Relaxed crystal structures

C2N3Cl3 (Cmc21), relaxed in r2SCAN+D4:
{"group": "Cmc2_1", "cell": {"a": 6.7, "b": 6.837, "c": 12.725}, "sites": [["N", "4a", 0, 0.895, 0.0847], ["N", "4a", 0, 0.7194, 0.0353], ["N", "4a", 0, 0.9692, 0.918], ["C", "4a", 0, 0.0421, 1.0143], ["C", "4a", 0, 0.7743, 0.9355], ["Cl", "4a", 0, 0.9168, 0.2168], ["Cl", "4a", 0, 0.2798, 0.0472], ["Cl", "4a", 0, 0.6093, 0.8363]]}

C3H2N2Cl4 (Cm), relaxed in r2SCAN+D4:
{"group": "Cm", "cell": {"a": 8.703, "b": 6.754, "c": 6.64, "beta": 93.8}, "sites": [["N", "2a", 0.1194, 0, 0.9488], ["N", "2a", 0.8713, 0, 0.9314], ["C", "2a", -0.0058, 0, 0.823], ["C", "2a", 0.9185, 0, 0.1322], ["C", "2a", 0.0764, 0, 0.1451], ["H", "2a", 0.9935, 0, 0.6612], ["H", "2a", 0.7576, 0, 0.8683], ["Cl", "2a", 0.309, 0, 0.861], ["Cl", "2a", 0.5615, 0, 0.6967], ["Cl", "2a", 0.7933, 0, 0.3153], ["Cl", "2a", 0.2024, 0, 0.3476]]}

C2HN3Cl4 (P1), relaxed in r2SCAN+D3:
{"group": "P1", "cell": {"a": 5.074, "b": 6.125, "c": 6.928, "alpha": 71.22, "beta": 84.92, "gamma": 73.75}, "sites": [["N", "1a", 0.1138, 0.1138, 0.0429], ["N", "1a", 0.8858, 0.8655, 0.0499], ["N", "1a", 0.9637, 0.9438, 0.8527], ["C", "1a", 0.9762, 0.9641, 0.1656], ["C", "1a", 0.103, 0.0945, 0.8528], ["H", "1a", 0.7723, 0.7402, 0.0964], ["Cl", "1a", 0.2938, 0.2937, 0.1199], ["Cl", "1a", 0.5291, 0.5241, 0.2349], ["Cl", "1a", 0.9319, 0.9119, 0.4153], ["Cl", "1a", 0.2531, 0.2474, 0.6492]]}

C5H2N2Cl6 (C2), relaxed in r2SCAN+D4:
{"group": "C2", "cell": {"a": 11.287, "b": 12.137, "c": 3.785, "beta": 86.27}, "sites": [["N", "2a", 0, 0.1186, 0], ["N", "2a", 0, 0.7771, 0], ["C", "4c", 0.093, 0.0628, 0.8636], ["C", "4c", 0.0977, 0.9487, 0.8543], ["C", "2a", 0, 0.8876, 0], ["H", "4c", 0.0717, 0.7356, 0.9007], ["Cl", "2a", 0, 0.3253, 0], ["Cl", "2a", 0, 0.4938, 0], ["Cl", "4c", 0.2114, 0.1385, 0.69], ["Cl", "4c", 0.2187, 0.8793, 0.6716]]}

C5H3N2Cl5 (P1), relaxed in r2SCAN+D4:
{"group": "P1", "cell": {"a": 8.519, "b": 7.291, "c": 3.833, "alpha": 86.13, "beta": 92.44, "gamma": 96.22}, "sites": [["N", "1a", 0.121, 0.121, 0], ["N", "1a", 0.6664, 0.8606, 0.0656], ["C", "1a", 0.0891, 0.9497, 0.9011], ["C", "1a", 1.007, 0.2075, 0.1252], ["C", "1a", -0.0618, 0.8564, 0.9175], ["C", "1a", 0.8553, 0.1243, 0.155], ["C", "1a", 0.8138, 0.9435, 0.0451], ["H", "1a", 0.6348, 0.7361, 0.9674], ["H", "1a", 0.5802, 0.933, 0.1368], ["H", "1a", 1.0403, 0.3472, 0.2002], ["Cl", "1a", 0.3127, 0.3189, -0.2029], ["Cl", "1a", 0.4829, 0.5302, -0.4203], ["Cl", "1a", 0.2416, 0.8433, 0.7559], ["Cl", "1a", -0.1032, 0.6371, 0.7788], ["Cl", "1a", 0.7118, 0.2416, 0.3144]]}

C5H3N2Cl5 (P1), relaxed in r2SCAN:
{"group": "P1", "cell": {"a": 8.662, "b": 7.368, "c": 3.973, "alpha": 86.91, "beta": 91.89, "gamma": 96.84}, "sites": [["N", "1a", 0.121, 0.121, 0], ["N", "1a", 0.6745, 0.8558, 0.089], ["C", "1a", 0.0887, 0.9508, 0.9034], ["C", "1a", 0.0099, 0.2051, 0.1299], ["C", "1a", 0.9405, 0.8561, 0.9276], ["C", "1a", 0.8609, 0.1204, 0.1671], ["C", "1a", 0.8192, 0.9405, 0.0609], ["H", "1a", 0.6429, 0.7319, 0.9942], ["H", "1a", 0.5903, 0.926, 0.1655], ["H", "1a", 0.0431, 0.344, 0.2027], ["Cl", "1a", 0.3144, 0.3175, 0.8098], ["Cl", "1a", 0.4875, 0.524, 0.6086], ["Cl", "1a", 0.2376, 0.8478, 0.7509], ["Cl", "1a", 0.8986, 0.6379, 0.7928], ["Cl", "1a", 0.7212, 0.2349, 0.3328]]}
